Relaxed structures from a DFT study of the aqueous cleavage of the Si-N bond of Si(OH)3-NHSiH3 (a cluster model of silicon nitride) by water (helped by H2SO4); 3 further explicit waters, its parts already together

They can include metastable forms and fragments. Learned potentials proposed many of the starting structures.

The reactants' complex (17 H, 1 N, 11 O, 1 S and 2 Si atoms, singlet), relaxed in B3LYP-D4 in a continuum of water:
32
pbc="F F F"
O -0.036 -0.951 3.292
Si 0.556 -1.059 1.794
O 1.146 -2.522 1.451
O 1.571 0.155 1.435
N -0.918 -0.841 0.762
Si -2.413 -1.853 1.051
O -0.899 1.255 -2.299
O 2.248 -1.362 -3.169
S 1.777 -1.283 -1.789
O 2.172 -2.476 -1.001
O 2.372 -0.064 -1.111
O 0.285 -1.141 -1.742
O 0.672 2.782 0.913
O 1.347 2.276 -1.483
O -1.8 1.794 0.264
H 0.512 -1.1 4.078
H 1.58 -2.62 0.555
H 1.988 0.119 0.527
H -0.575 -1.004 -0.223
H -1.953 -3.233 1.286
H -3.084 -1.272 2.227
H -3.223 -1.73 -0.176
H 1.115 2.556 -0.504
H 0.455 2.042 -1.904
H -1.221 0.167 0.739
H -0.552 0.329 -2.233
H -0.289 2.582 0.813
H 1.031 1.967 1.325
H 1.817 1.37 -1.398
H -1.268 1.356 -3.19
H -2.717 2.066 0.42
H -1.695 1.696 -0.71

The products' complex (17 H, 1 N, 11 O, 1 S and 2 Si atoms, singlet), relaxed in B3LYP-D4 in a continuum of water:
32
pbc="F F F"
O -0.002 -2.844 -0.699
Si -1.328 -1.894 -0.752
O -2.558 -2.72 -1.434
O -1.072 -0.585 -1.703
N 1.798 -0.199 -2.094
Si 2.461 1.505 -2.201
O -1.736 -1.416 0.771
O 1.938 -1.309 0.433
S 1.617 -0.263 1.46
O 1.337 1.013 0.747
O 2.729 -0.105 2.399
O 0.383 -0.706 2.194
O -2.692 0.945 1.414
O -0.993 1.748 -0.316
O -1.276 0.97 3.509
H 0.774 -2.433 -0.243
H -2.801 -3.585 -1.073
H -1.152 0.314 -1.294
H 1.964 -0.629 -1.146
H 3.65 1.541 -1.333
H 2.814 1.684 -3.623
H 1.389 2.422 -1.788
H -0.949 -1.211 1.36
H 0.768 -0.256 -2.227
H 2.219 -0.832 -2.787
H -2.098 1.424 0.731
H -2.55 -0.02 1.16
H -2.18 1.036 2.319
H -0.109 1.538 0.099
H -0.922 2.627 -0.718
H -0.871 1.829 3.71
H -0.551 0.41 3.126

An intermediate (17 H, 1 N, 11 O, 1 S and 2 Si atoms, singlet), relaxed in B3LYP-D4 in a continuum of water:
32
pbc="F F F"
O -0.665 -2.768 1.502
Si -0.349 -1.366 0.681
O 1.202 -0.763 0.56
O -1.601 -0.408 0.139
N -0.465 -0.441 2.403
Si 0.932 -0.617 3.547
O 1.433 1.999 0.208
O -0.019 -2.974 -3.179
S -0.027 -1.8 -2.328
O -0.226 -2.31 -0.875
O 1.27 -1.084 -2.339
O -1.149 -0.884 -2.605
O -0.999 1.932 -2.711
O 1.477 1.536 -2.292
O -1.315 2.326 0.027
H -0.684 -3.569 0.959
H 1.657 -0.97 -0.276
H -1.801 -0.518 -0.812
H -1.334 -0.748 2.857
H 1.898 0.445 3.212
H 0.394 -0.429 4.911
H 1.501 -1.966 3.391
H 0.504 1.8 -2.542
H 1.436 1.061 0.503
H -0.614 0.56 2.217
H 0.485 2.262 0.278
H -1.256 2.196 -1.797
H -1.194 0.97 -2.748
H 1.46 0.528 -2.336
H 1.543 1.766 -1.278
H -1.955 2.853 0.529
H -1.541 1.381 0.194

An intermediate (17 H, 1 N, 11 O, 1 S and 2 Si atoms, singlet), relaxed in B3LYP-D4 in a continuum of water:
32
pbc="F F F"
O 0.703 0.573 -0.397
Si -0.799 0.446 -1.056
O -1.019 -0.173 -2.573
O -2.066 1.109 -0.193
N -0.514 2.182 -1.891
Si 1.112 2.477 -2.644
O -1.084 2.308 2.139
O 0.565 -1.774 4.058
S 0.189 -0.896 2.971
O 1.257 -0.716 1.97
O -1.08 -1.258 2.319
O -0.039 0.506 3.652
O -1.148 -1.226 -0.303
O 0.321 -3.139 -1.138
O 2.415 -2.794 0.523
H 0.939 0.023 0.382
H -1.263 -1.107 -2.654
H -2.706 0.491 0.193
H -0.682 2.904 -1.178
H 0.912 3.501 -3.693
H 1.999 2.983 -1.582
H 1.589 1.214 -3.232
H -0.083 -4.011 -1.007
H -0.409 2.943 1.853
H -1.259 2.327 -2.583
H -0.441 1.202 3.01
H -1.158 -1.271 0.7
H -0.581 -2.019 -0.634
H 1.114 -3.114 -0.537
H -1.467 1.946 1.306
H 2.632 -3.537 1.107
H 2.049 -2.1 1.114

An intermediate (17 H, 1 N, 11 O, 1 S and 2 Si atoms, singlet), relaxed in B3LYP-D4 in a continuum of water:
32
pbc="F F F"
O -0.12 -0.6 0.75
Si 0.687 0.78 1.275
O 0.738 2.057 0.191
O 2.285 0.231 0.808
N -1.107 1.487 1.792
Si -1.925 0.731 3.217
O 1.033 0.944 2.897
O 1.151 -1.993 -1.347
S 1.972 -1.269 -2.34
O 3.06 -0.482 -1.511
O 1.183 -0.277 -3.075
O 2.729 -2.147 -3.213
O -0.814 1.336 -2.095
O -1.435 -2.669 -2.094
O -2.108 -0.501 -0.915
H 0.419 -1.184 0.172
H 1.593 2.175 -0.25
H 2.682 -0.449 1.373
H -1.721 1.466 0.969
H -1.539 -0.688 3.298
H -1.515 1.488 4.414
H -3.383 0.856 2.997
H 1.938 0.737 3.172
H -1.451 -0.585 -0.146
H -0.473 -2.548 -1.915
H 2.712 -0.164 -0.592
H -0.973 2.489 1.98
H -0.365 1.758 -1.33
H -1.522 -2.679 -3.06
H -0.1 0.787 -2.501
H -1.679 0.274 -1.464
H -1.952 -1.361 -1.457
